Relaxed structures: Pm-3m KMgF3(110) on Fm-3m SrF2(110)

1 cell of KMgF3(110) on 1 of SrF2(110), with [001] along [1-10]; the film is strained by +3.4% and +3.4% in the plane and −1.9% along its normal. The learned potential PET-MAD placed the film on the substrate, for up to three pairs of terminations. DFT then relaxed up to 6 Å on each side of the interface, with the rest of the substrate held and the rest of the film rigid, and the same atoms of each slab alone.

The interface (39 F, 7 K, 7 Mg and 9 Sr atoms), relaxed in r2SCAN+rVV10:
62
Lattice="4.0827 0 0 0 5.7739 0 0 0 50.4" pbc="T T F"
F 2.042 1.354 6.535
F 2.042 4.419 6.528
Sr 0 0 6.663
Sr 2.04 2.887 8.487
F 0.001 1.447 8.575
F 0.001 4.326 8.573
Sr 4.082 0 10.612
F 2.042 1.446 10.578
F 2.042 4.326 10.576
F 0 1.444 12.633
Sr 2.041 2.887 12.633
F 0 4.33 12.633
Sr 0 0 14.674
F 2.041 1.444 14.674
F 2.041 4.33 14.674
F 0 1.444 16.716
Sr 2.041 2.887 16.716
F 0 4.33 16.716
Sr 0.002 5.771 18.735
F 2.044 1.441 18.763
F 2.044 4.323 18.761
F 0.005 1.455 20.777
Sr 2.047 2.882 20.848
F 0.005 4.319 20.758
Sr 0.007 5.76 22.709
F 2.049 4.385 22.785
F 2.048 1.462 22.966
F 0.02 4.94 24.958
K 2.061 3.322 25.342
F 2.067 0.539 26.26
Mg 0.025 0.36 26.418
F 0.026 2.074 27.279
F 0.027 4.853 27.782
Mg 0.027 3.245 28.909
K 2.068 0.342 29.027
F 2.069 3.206 28.973
F 0.027 1.712 30.233
F 0.027 4.609 30.394
Mg 0.026 0.333 31.704
F 2.068 0.333 31.704
K 2.068 3.22 31.704
F 0.026 1.776 33.074
F 0.026 4.663 33.074
K 2.068 0.333 34.444
Mg 0.026 3.22 34.444
F 2.068 3.22 34.444
F 0.026 1.776 35.814
F 0.026 4.663 35.814
Mg 0.026 0.333 37.185
F 2.068 0.333 37.185
K 2.068 3.22 37.185
F 0.026 1.776 38.555
F 0.026 4.663 38.555
K 2.069 0.379 39.91
Mg 0.028 3.235 39.95
F 2.068 3.204 39.946
F 0.026 4.774 41.169
F 0.025 1.931 41.488
Mg 0.026 0.29 42.588
F 2.068 0.531 42.659
K 2.066 3.422 42.881
F 0.024 4.704 43.869

The strained slab of Pm-3m KMgF3(110) alone (21 F, 7 K and 7 Mg atoms), relaxed in r2SCAN+rVV10:
35
Lattice="4.0827 0 0 0 5.7739 0 0 0 32" pbc="T T F"
F 0.028 4.697 6.593
K 2.069 3.426 7.545
F 2.07 0.532 7.797
Mg 0.029 0.296 7.853
F 0.028 1.959 8.917
F 0.029 4.809 9.303
K 2.071 0.358 10.536
Mg 0.029 3.232 10.479
F 2.07 3.213 10.487
F 0.029 1.73 11.81
F 0.029 4.612 11.936
Mg 0.03 0.331 13.253
F 2.071 0.331 13.253
K 2.071 3.218 13.253
F 0.03 1.775 14.623
F 0.03 4.662 14.623
K 2.071 0.331 15.994
Mg 0.03 3.218 15.994
F 2.071 3.218 15.994
F 0.03 1.775 17.364
F 0.03 4.662 17.364
Mg 0.03 0.331 18.734
F 2.071 0.331 18.734
K 2.071 3.218 18.734
F 0.03 1.775 20.104
F 0.03 4.662 20.104
K 2.072 0.377 21.459
Mg 0.031 3.233 21.499
F 2.072 3.202 21.495
F 0.029 4.772 22.719
F 0.029 1.929 23.038
Mg 0.03 0.289 24.138
F 2.072 0.53 24.208
K 2.07 3.421 24.431
F 0.028 4.703 25.418
